Relaxed structures: In0.25Ga0.75As/Al0.75Ga0.25As0.9375Sb0.0625 on GaAs(001)

Each layer is strained to the substrate's lattice, and an alloy is one quasirandom cell.

Bulk Al0.75Ga0.25As0.9375Sb0.0625, strained in its (001) plane (12 Al, 15 As, 4 Ga and 1 Sb atoms), relaxed in r2SCAN+rVV10:
32
Lattice="7.9917 0 0 0 7.9917 0 0 0 11.4667" pbc="T T T"
Al 7.99 0.005 0.716
Al 7.99 3.99 0.713
Al 3.998 0.096 0.81
Ga 3.997 3.913 0.792
As 1.976 0.014 2.182
As 6.017 0.013 2.184
As 1.977 3.98 2.175
As 6.014 3.98 2.177
Al 1.986 2.002 3.607
Al 6.006 2.001 3.608
Al 1.999 5.988 3.589
Al 5.993 5.988 3.589
As 0.001 1.994 5.011
As 3.996 1.995 5.016
As 3.996 5.996 5.017
As 7.991 5.993 5.016
Al 0 0.016 6.428
Al 3.996 0.001 6.449
Ga 0 3.975 6.423
Ga 3.996 3.994 6.444
As 1.984 0.022 7.855
As 6.008 0.02 7.855
As 1.982 3.976 7.856
As 6.01 3.979 7.856
Al 1.899 5.994 9.229
Al 6.094 5.995 9.233
Al 1.993 1.999 9.314
Ga 5.996 2 9.319
As 0.002 1.998 10.75
Sb 3.996 5.996 10.748
As 3.991 1.994 10.751
As 0.001 5.993 10.755

A superlattice of the two layers (19 Al, 47 As, 22 Ga, 7 In and 1 Sb atoms), relaxed in r2SCAN:
96
Lattice="7.9917 0 0 0 7.9917 0 0 0 34.7885" pbc="T T T"
Ga 4.048 0.002 0.701
Ga 4.037 3.993 0.7
Ga 7.947 4.002 0.707
In 7.949 7.977 0.71
As 1.996 4 2.028
As 2.101 7.988 2.114
As 5.989 3.99 2.213
As 5.904 0.006 2.297
In 2.009 2.021 3.687
Ga 5.975 2.014 3.706
In 2.014 5.97 3.694
Ga 5.973 5.976 3.669
As 4.081 2.008 5.238
As 7.902 1.998 5.214
As 4.105 5.981 5.21
As 7.881 5.992 5.181
Ga 4.044 4.009 6.619
Ga 7.936 4.011 6.615
Ga 4.046 7.975 6.621
Ga 7.939 7.975 6.615
As 2.006 4.08 7.949
As 1.997 7.903 7.97
As 5.993 0.002 8.104
As 5.978 3.995 8.085
In 2.019 2.008 9.502
Ga 5.978 2.012 9.505
Ga 2.02 5.978 9.48
Ga 5.982 5.982 9.497
As 7.986 5.911 10.869
As 4.106 1.992 11.049
As 7.887 2.086 10.969
As 4.015 5.995 10.953
Ga 4.046 4.015 12.418
Ga 7.931 4.024 12.412
Ga 4.059 7.969 12.432
In 7.932 7.966 12.438
As 1.99 4.001 13.722
As 2.098 7.989 13.826
As 5.988 4.023 13.941
As 5.898 7.974 14.044
In 2.01 2.03 15.393
Ga 5.97 2.026 15.404
In 2.013 5.964 15.401
Ga 5.968 5.972 15.441
As 4.082 2.02 16.947
As 7.896 2.003 16.911
As 7.903 5.991 16.923
As 4.076 5.976 16.961
Al 4.027 0.002 18.334
Al 7.954 0.003 18.324
Al 7.957 3.996 18.329
Ga 4.033 3.997 18.372
As 1.989 3.999 19.728
As 1.996 7.99 19.713
As 6.007 3.999 19.804
As 5.991 7.989 19.787
Al 2.007 1.998 21.14
Al 5.983 1.996 21.19
Al 1.995 5.995 21.157
Al 5.994 5.996 21.207
As 0.012 1.989 22.548
As 3.983 1.994 22.596
As 0.01 5.995 22.6
As 3.983 6 22.602
Al 0.006 0.025 23.989
Al 3.989 0.003 24.027
Ga 0.006 3.962 23.984
Ga 3.99 3.994 24.021
As 1.977 0.025 25.423
As 6.014 0.023 25.415
As 1.977 3.973 25.429
As 6.014 3.976 25.421
Al 1.892 5.998 26.79
Al 6.1 5.999 26.795
Al 1.989 1.995 26.88
Ga 6 1.997 26.887
As 0.007 1.997 28.32
As 3.988 1.981 28.303
As 0.004 5.996 28.323
Sb 3.993 6.009 28.298
Al 0.007 3.991 29.744
Al 0.007 0.006 29.754
Al 3.992 0.098 29.846
Ga 3.991 3.91 29.781
As 1.977 0.018 31.238
As 6.018 0.017 31.205
As 2.001 3.976 31.194
As 5.995 3.976 31.161
Al 6.001 2.017 32.609
Al 2.023 5.974 32.623
Al 5.977 5.973 32.574
Al 1.999 2.017 32.657
As 7.972 2.091 34.007
As 7.971 5.895 33.963
As 4.027 1.998 34.055
As 4.029 5.993 34.054
